Relaxed crystal structures

Na2PtI6 (P-31m), relaxed in r2SCAN+rVV10:
{"group": "P-31m", "cell": {"a": 7.179, "c": 6.973}, "sites": [["Na", "2d", "1/3", "2/3", 0.5], ["Pt", "1a", 0, 0, 0], ["I", "6k", 0.311, 0, 0.2168]]}

Cs2PtBr6 (P-3m1), relaxed in r2SCAN+rVV10:
{"group": "P-3m1", "cell": {"a": 7.397, "c": 6.295}, "sites": [["Cs", "2d", "1/3", "2/3", 0.7455], ["Pt", "1a", 0, 0, 0], ["Br", "6i", 0.1601, -0.1601, 0.224]]}

Cs2PdCl6 (I4/mmm), relaxed in r2SCAN+rVV10:
{"group": "I4/mmm", "cell": {"a": 8.026, "c": 7.857}, "sites": [["Cs", "4d", 0, 0.5, 0.25], ["Pd", "2a", 0, 0, 0], ["Cl", "8h", 0.2036, 0.2036, 0], ["Cl", "4e", 0, 0, 0.3592]]}
